Relaxed structures: monolayer Bi2Te3 on Mo(110)

The learned potential PET-MAD placed the sheet on the contact. DFT then relaxed the sheet and the contact's outer planes.

The sheet on a slab of the contact (Bi6Mo28Te9), relaxed in r2SCAN+rVV10:
43
Lattice="4.3721 0 0 -2.186 11.359 0 0 0 31.9283" pbc="T T F"
Mo 2.186 0 7.023
Mo 0 1.623 7.023
Mo 2.186 3.245 7.023
Mo 0 4.868 7.023
Mo 2.186 6.491 7.023
Mo 0 8.114 7.023
Mo 2.186 9.736 7.023
Mo 0 0 9.15
Mo 2.186 1.623 9.15
Mo 0 3.245 9.15
Mo 2.186 4.868 9.15
Mo 0 6.491 9.15
Mo 2.186 8.114 9.15
Mo 0 9.736 9.15
Mo 2.186 0 11.379
Mo 0 1.623 11.379
Mo 2.186 3.245 11.379
Mo 0 4.868 11.379
Mo 2.186 6.491 11.379
Mo 0 8.114 11.379
Mo 2.186 9.736 11.379
Mo 2.185 8.128 13.465
Mo -0.002 9.706 13.466
Mo 2.186 1.611 13.559
Mo 2.189 4.87 13.558
Mo 0 6.516 13.626
Mo 2.183 11.321 13.641
Mo 0.004 3.242 13.676
Te 2.193 3.242 15.73
Te 2.188 6.696 15.705
Te -0.013 11.144 15.706
Bi 2.073 9.788 18.245
Bi -0.13 7.742 18.284
Bi 1.22 4.561 19.204
Te 3.428 2.906 20.384
Te -1.024 10.779 20.918
Te 1.421 6.737 21.117
Bi 1.178 9.508 22.771
Bi 1.237 1.879 23.02
Bi -0.844 5.572 23.119
Te 3.418 0.59 24.619
Te -1.023 8.119 24.569
Te 1.394 4.248 24.875

The sheet on a slab of the contact (Bi6Mo35Te9), relaxed in r2SCAN+rVV10:
50
Lattice="4.3721 0 0 -2.186 11.359 0 0 0 34.2641" pbc="T T F"
Mo 0 0 7.056
Mo 2.186 1.623 7.056
Mo 0 3.245 7.056
Mo 2.186 4.868 7.056
Mo 0 6.491 7.056
Mo 2.186 8.114 7.056
Mo 0 9.736 7.056
Mo 2.186 0 9.175
Mo 0 1.623 9.175
Mo 2.186 3.245 9.175
Mo 0 4.868 9.175
Mo 2.186 6.491 9.175
Mo 0 8.114 9.175
Mo 2.186 9.736 9.175
Mo 0 0 11.409
Mo 2.186 1.623 11.409
Mo 0 3.245 11.409
Mo 2.186 4.868 11.409
Mo 0 6.491 11.409
Mo 2.186 8.114 11.409
Mo 0 9.736 11.409
Mo 2.186 0 13.627
Mo 0 1.623 13.627
Mo 2.186 3.245 13.627
Mo 0 4.868 13.627
Mo 2.186 6.491 13.627
Mo 0 8.114 13.627
Mo 2.186 9.736 13.627
Mo 2.184 8.128 15.712
Mo -0.003 9.706 15.713
Mo 2.187 1.626 15.803
Mo 2.19 4.862 15.805
Mo 0.006 3.244 15.909
Mo -0.005 6.519 15.852
Mo 2.184 11.325 15.871
Te -0.024 11.147 17.945
Te 2.21 3.245 17.982
Te 2.146 6.703 17.951
Bi 2.047 9.726 20.429
Bi -0.152 7.662 20.515
Bi 1.2 4.385 21.391
Te 3.385 2.765 22.587
Te -1.08 10.611 23.13
Te 1.344 6.589 23.302
Bi 1.149 9.343 24.981
Bi 1.184 1.723 25.243
Bi -0.912 5.425 25.307
Te 3.363 0.436 26.833
Te -1.078 7.962 26.776
Te 1.321 4.109 27.069
